Relaxed structures from a DFT study of the etch step *Ir + *O → IrO(g) (the Ir is an adatom, and takes O from the terrace) on Ir(111) with 1.0 O per nm² on its terrace

They can include metastable forms and reference structures, such as a clean host or a free molecule. Learned potentials proposed many of the starting structures, and made any amorphous part.

A slab (Ir65O), relaxed in r2SCAN+rVV10 with the first 32 atoms held:
66
Lattice="10.8437 0 0 -5.4218 9.3909 0 0 0 22.5" pbc="T T F"
Ir 0 1.565 6
Ir 2.711 1.565 6
Ir 5.422 1.565 6
Ir 8.133 1.565 6
Ir -1.355 3.913 6
Ir 1.355 3.913 6
Ir 4.066 3.913 6
Ir 6.777 3.913 6
Ir -2.711 6.261 6
Ir 0 6.261 6
Ir 2.711 6.261 6
Ir 5.422 6.261 6
Ir -4.066 8.608 6
Ir -1.355 8.608 6
Ir 1.355 8.608 6
Ir 4.066 8.608 6
Ir 1.355 0.783 8.213
Ir 4.066 0.783 8.213
Ir 6.777 0.783 8.213
Ir 9.488 0.783 8.213
Ir 0 3.13 8.213
Ir 2.711 3.13 8.213
Ir 5.422 3.13 8.213
Ir 8.133 3.13 8.213
Ir -1.356 5.478 8.213
Ir 1.355 5.478 8.213
Ir 4.066 5.478 8.213
Ir 6.777 5.478 8.213
Ir -2.711 7.826 8.213
Ir 0 7.826 8.213
Ir 2.711 7.826 8.213
Ir 5.422 7.826 8.213
Ir -0.001 0.001 10.383
Ir 2.708 0.008 10.376
Ir 5.42 0.002 10.388
Ir 8.131 0.002 10.381
Ir -1.344 2.338 10.403
Ir 6.776 2.348 10.38
Ir 1.358 2.359 10.399
Ir 4.04 2.352 10.424
Ir 0.011 4.693 10.403
Ir 2.709 4.694 10.396
Ir 5.409 4.696 10.403
Ir 8.129 4.694 10.387
Ir -1.352 7.041 10.381
Ir 1.362 7.031 10.401
Ir 4.057 7.034 10.402
Ir -4.075 7.06 10.404
Ir 2.739 1.548 12.629
Ir -0.031 1.567 12.634
Ir 5.427 1.555 12.561
Ir 8.14 1.566 12.562
Ir -1.361 3.905 12.561
Ir 1.275 3.908 12.633
Ir 4.173 3.854 12.638
Ir 6.794 3.908 12.563
Ir -2.712 6.272 12.564
Ir -0.031 6.267 12.567
Ir 5.446 6.277 12.567
Ir 2.709 6.369 12.65
Ir -4.06 8.576 12.636
Ir -1.314 8.579 12.566
Ir 1.352 8.619 12.566
Ir 4.033 8.598 12.565
O 1.355 0.772 13.913
Ir 2.731 4.703 14.431

A slab (Ir65O), relaxed in r2SCAN+rVV10 with the first 32 atoms held:
66
Lattice="10.8437 0 0 -5.4218 9.3909 0 0 0 22.5" pbc="T T F"
Ir 0 1.565 6
Ir 2.711 1.565 6
Ir 5.422 1.565 6
Ir 8.133 1.565 6
Ir -1.355 3.913 6
Ir 1.355 3.913 6
Ir 4.066 3.913 6
Ir 6.777 3.913 6
Ir -2.711 6.261 6
Ir 0 6.261 6
Ir 2.711 6.261 6
Ir 5.422 6.261 6
Ir -4.066 8.608 6
Ir -1.355 8.608 6
Ir 1.355 8.608 6
Ir 4.066 8.608 6
Ir 1.355 0.783 8.213
Ir 4.066 0.783 8.213
Ir 6.777 0.783 8.213
Ir 9.488 0.783 8.213
Ir 0 3.13 8.213
Ir 2.711 3.13 8.213
Ir 5.422 3.13 8.213
Ir 8.133 3.13 8.213
Ir -1.356 5.478 8.213
Ir 1.355 5.478 8.213
Ir 4.066 5.478 8.213
Ir 6.777 5.478 8.213
Ir -2.711 7.826 8.213
Ir 0 7.826 8.213
Ir 2.711 7.826 8.213
Ir 5.422 7.826 8.213
Ir -0.004 0.011 10.398
Ir 2.709 0.001 10.38
Ir 5.422 0 10.387
Ir 8.129 0.009 10.4
Ir 4.064 2.35 10.39
Ir 6.786 2.344 10.4
Ir -1.356 2.351 10.357
Ir 1.339 2.361 10.415
Ir -2.703 4.688 10.403
Ir -0.005 4.695 10.412
Ir 2.699 4.696 10.386
Ir 5.423 4.693 10.379
Ir -4.066 7.045 10.385
Ir -1.345 7.039 10.395
Ir 1.354 7.038 10.401
Ir 4.051 7.042 10.388
Ir 0.026 1.543 12.635
Ir 8.106 1.547 12.647
Ir 2.709 1.558 12.559
Ir 5.422 1.563 12.569
Ir -1.383 3.922 12.634
Ir 1.405 3.889 12.649
Ir 4.099 3.896 12.566
Ir 6.746 3.937 12.562
Ir -2.703 6.265 12.56
Ir 5.42 6.262 12.558
Ir -4.059 8.61 12.561
Ir -1.36 8.605 12.563
Ir 1.353 8.639 12.571
Ir 4.07 8.567 12.556
Ir -0.046 6.296 12.654
Ir 2.765 6.283 12.66
O -1.344 2.337 13.91
Ir 1.356 5.492 14.52

A slab (Ir65O), relaxed in r2SCAN+rVV10 with the first 32 atoms held:
66
Lattice="10.8437 0 0 -5.4218 9.3909 0 0 0 22.5" pbc="T T F"
Ir 0 1.565 6
Ir 2.711 1.565 6
Ir 5.422 1.565 6
Ir 8.133 1.565 6
Ir -1.355 3.913 6
Ir 1.355 3.913 6
Ir 4.066 3.913 6
Ir 6.777 3.913 6
Ir -2.711 6.261 6
Ir 0 6.261 6
Ir 2.711 6.261 6
Ir 5.422 6.261 6
Ir -4.066 8.608 6
Ir -1.355 8.608 6
Ir 1.355 8.608 6
Ir 4.066 8.608 6
Ir 1.355 0.783 8.213
Ir 4.066 0.783 8.213
Ir 6.777 0.783 8.213
Ir 9.488 0.783 8.213
Ir 0 3.13 8.213
Ir 2.711 3.13 8.213
Ir 5.422 3.13 8.213
Ir 8.133 3.13 8.213
Ir -1.356 5.478 8.213
Ir 1.355 5.478 8.213
Ir 4.066 5.478 8.213
Ir 6.777 5.478 8.213
Ir -2.711 7.826 8.213
Ir 0 7.826 8.213
Ir 2.711 7.826 8.213
Ir 5.422 7.826 8.213
Ir -0.001 0.019 10.41
Ir 2.713 0.007 10.381
Ir 5.424 0.003 10.385
Ir 8.131 0.004 10.385
Ir 6.778 2.349 10.385
Ir 9.485 2.349 10.378
Ir 1.353 2.359 10.399
Ir 4.057 2.361 10.398
Ir -2.696 4.688 10.409
Ir 0.008 4.689 10.401
Ir 2.696 4.688 10.419
Ir 5.407 4.698 10.403
Ir -1.35 7.043 10.382
Ir 1.362 7.031 10.399
Ir 4.058 7.035 10.403
Ir 6.768 7.041 10.386
Ir -0.008 1.536 12.634
Ir 2.751 1.516 12.566
Ir 8.09 1.539 12.566
Ir 5.425 1.566 12.564
Ir -1.384 3.919 12.632
Ir 4.155 3.858 12.628
Ir 6.803 3.914 12.564
Ir -2.697 6.26 12.563
Ir -0.022 6.318 12.566
Ir 5.451 6.277 12.57
Ir 2.708 6.363 12.628
Ir -4.058 8.618 12.563
Ir -1.361 8.603 12.567
Ir 1.356 8.608 12.566
Ir 4.08 8.629 12.566
Ir 1.351 3.91 12.688
O -0.073 3.087 13.939
Ir 2.914 4.813 14.488

A slab (Ir65O, net moment 2.1 μB), relaxed in r2SCAN+rVV10 with the first 32 atoms held:
66
Lattice="10.8437 0 0 -5.4218 9.3909 0 0 0 22.5" pbc="T T F"
Ir 0 1.565 6
Ir 2.711 1.565 6
Ir 5.422 1.565 6
Ir 8.133 1.565 6
Ir -1.355 3.913 6
Ir 1.355 3.913 6
Ir 4.066 3.913 6
Ir 6.777 3.913 6
Ir -2.711 6.261 6
Ir 0 6.261 6
Ir 2.711 6.261 6
Ir 5.422 6.261 6
Ir -4.066 8.608 6
Ir -1.355 8.608 6
Ir 1.355 8.608 6
Ir 4.066 8.608 6
Ir 1.355 0.783 8.213
Ir 4.066 0.783 8.213
Ir 6.777 0.783 8.213
Ir 9.488 0.783 8.213
Ir 0 3.13 8.213
Ir 2.711 3.13 8.213
Ir 5.422 3.13 8.213
Ir 8.133 3.13 8.213
Ir -1.356 5.478 8.213
Ir 1.355 5.478 8.213
Ir 4.066 5.478 8.213
Ir 6.777 5.478 8.213
Ir -2.711 7.826 8.213
Ir 0 7.826 8.213
Ir 2.711 7.826 8.213
Ir 5.422 7.826 8.213
Ir -0.002 0.001 10.383
Ir 2.708 0.009 10.377
Ir 5.42 0.002 10.388
Ir 8.131 0.002 10.382
Ir -1.343 2.338 10.404
Ir 6.776 2.349 10.381
Ir 1.358 2.359 10.399
Ir 4.041 2.353 10.424
Ir 0.011 4.691 10.404
Ir 2.709 4.695 10.395
Ir 5.408 4.694 10.403
Ir 8.129 4.694 10.388
Ir -1.352 7.041 10.382
Ir 1.363 7.032 10.401
Ir 4.056 7.034 10.403
Ir -4.076 7.06 10.405
Ir 2.741 1.547 12.631
Ir -0.03 1.567 12.635
Ir 5.427 1.554 12.562
Ir 8.139 1.566 12.562
Ir -1.363 3.906 12.562
Ir 1.278 3.91 12.631
Ir 4.169 3.856 12.634
Ir 6.794 3.908 12.563
Ir -2.713 6.271 12.563
Ir -0.031 6.267 12.567
Ir 5.446 6.277 12.567
Ir 2.708 6.362 12.643
Ir -4.061 8.576 12.636
Ir -1.314 8.579 12.566
Ir 1.351 8.62 12.567
Ir 4.032 8.599 12.565
O 1.356 0.77 13.913
Ir 2.73 4.702 14.438

A molecule (IrO, net moment 3 μB), relaxed in r2SCAN+rVV10:
2
IrO
Ir 0.012 0.84 -0.148
O -0.012 -0.84 0.148

A slab (Ir65O), relaxed in r2SCAN+rVV10 with the first 32 atoms held:
66
Lattice="10.8437 0 0 -5.4218 9.3909 0 0 0 22.5" pbc="T T F"
Ir 0 1.565 6
Ir 2.711 1.565 6
Ir 5.422 1.565 6
Ir 8.133 1.565 6
Ir -1.355 3.913 6
Ir 1.355 3.913 6
Ir 4.066 3.913 6
Ir 6.777 3.913 6
Ir -2.711 6.261 6
Ir 0 6.261 6
Ir 2.711 6.261 6
Ir 5.422 6.261 6
Ir -4.066 8.608 6
Ir -1.355 8.608 6
Ir 1.355 8.608 6
Ir 4.066 8.608 6
Ir 1.355 0.783 8.213
Ir 4.066 0.783 8.213
Ir 6.777 0.783 8.213
Ir 9.488 0.783 8.213
Ir 0 3.13 8.213
Ir 2.711 3.13 8.213
Ir 5.422 3.13 8.213
Ir 8.133 3.13 8.213
Ir -1.356 5.478 8.213
Ir 1.355 5.478 8.213
Ir 4.066 5.478 8.213
Ir 6.777 5.478 8.213
Ir -2.711 7.826 8.213
Ir 0 7.826 8.213
Ir 2.711 7.826 8.213
Ir 5.422 7.826 8.213
Ir 2.708 0.011 10.385
Ir 5.422 0.003 10.392
Ir 8.13 0.003 10.386
Ir 10.839 0.003 10.393
Ir 6.775 2.349 10.386
Ir 9.484 2.349 10.387
Ir 1.359 2.365 10.408
Ir 4.055 2.365 10.408
Ir 0.015 4.695 10.409
Ir 2.71 4.696 10.382
Ir 5.402 4.696 10.408
Ir 8.13 4.694 10.391
Ir -1.35 7.04 10.384
Ir 1.364 7.03 10.409
Ir 4.053 7.032 10.408
Ir 6.766 7.041 10.385
Ir 2.711 1.522 12.566
Ir -0.007 1.556 12.568
Ir 5.43 1.555 12.567
Ir 8.132 1.565 12.569
Ir -1.368 3.913 12.568
Ir 1.274 3.866 12.629
Ir 4.151 3.864 12.63
Ir 6.791 3.911 12.567
Ir -2.709 6.266 12.567
Ir -0.037 6.282 12.566
Ir 5.459 6.282 12.566
Ir 2.711 6.355 12.63
Ir -4.061 8.605 12.567
Ir -1.359 8.604 12.567
Ir 1.349 8.619 12.568
Ir 4.071 8.619 12.568
Ir 2.712 4.694 14.445
O 2.712 4.693 16.14

A slab (Ir65O), relaxed in r2SCAN+rVV10 with the first 32 atoms held:
66
Lattice="10.8437 0 0 -5.4218 9.3909 0 0 0 22.5" pbc="T T F"
Ir 0 1.565 6
Ir 2.711 1.565 6
Ir 5.422 1.565 6
Ir 8.133 1.565 6
Ir -1.355 3.913 6
Ir 1.355 3.913 6
Ir 4.066 3.913 6
Ir 6.777 3.913 6
Ir -2.711 6.261 6
Ir 0 6.261 6
Ir 2.711 6.261 6
Ir 5.422 6.261 6
Ir -4.066 8.608 6
Ir -1.355 8.608 6
Ir 1.355 8.608 6
Ir 4.066 8.608 6
Ir 1.355 0.783 8.213
Ir 4.066 0.783 8.213
Ir 6.777 0.783 8.213
Ir 9.488 0.783 8.213
Ir 0 3.13 8.213
Ir 2.711 3.13 8.213
Ir 5.422 3.13 8.213
Ir 8.133 3.13 8.213
Ir -1.356 5.478 8.213
Ir 1.355 5.478 8.213
Ir 4.066 5.478 8.213
Ir 6.777 5.478 8.213
Ir -2.711 7.826 8.213
Ir 0 7.826 8.213
Ir 2.711 7.826 8.213
Ir 5.422 7.826 8.213
Ir 2.708 0.001 10.388
Ir 10.841 0.002 10.389
Ir 6.774 2.349 10.384
Ir -1.357 2.353 10.392
Ir 1.352 2.355 10.387
Ir 4.062 2.353 10.391
Ir -2.71 4.696 10.392
Ir 0.004 4.699 10.401
Ir 2.701 4.701 10.4
Ir 5.415 4.696 10.391
Ir -1.352 7.041 10.388
Ir 1.353 7.037 10.401
Ir 4.059 7.043 10.387
Ir 6.775 7.045 10.388
Ir -0.001 9.389 10.392
Ir 2.705 9.39 10.392
Ir 0.005 1.567 12.56
Ir 2.706 1.568 12.559
Ir 5.419 1.564 12.568
Ir 8.134 1.564 12.568
Ir -1.388 3.894 12.566
Ir 4.099 3.894 12.567
Ir 6.777 3.915 12.567
Ir -2.706 6.266 12.56
Ir 5.418 6.264 12.559
Ir -4.065 8.607 12.567
Ir -1.357 8.601 12.559
Ir 1.354 8.646 12.566
Ir 4.068 8.603 12.56
Ir 1.356 3.865 12.673
Ir -0.038 6.283 12.669
Ir 2.752 6.285 12.673
Ir 1.358 5.476 14.548
O 1.356 5.476 16.244
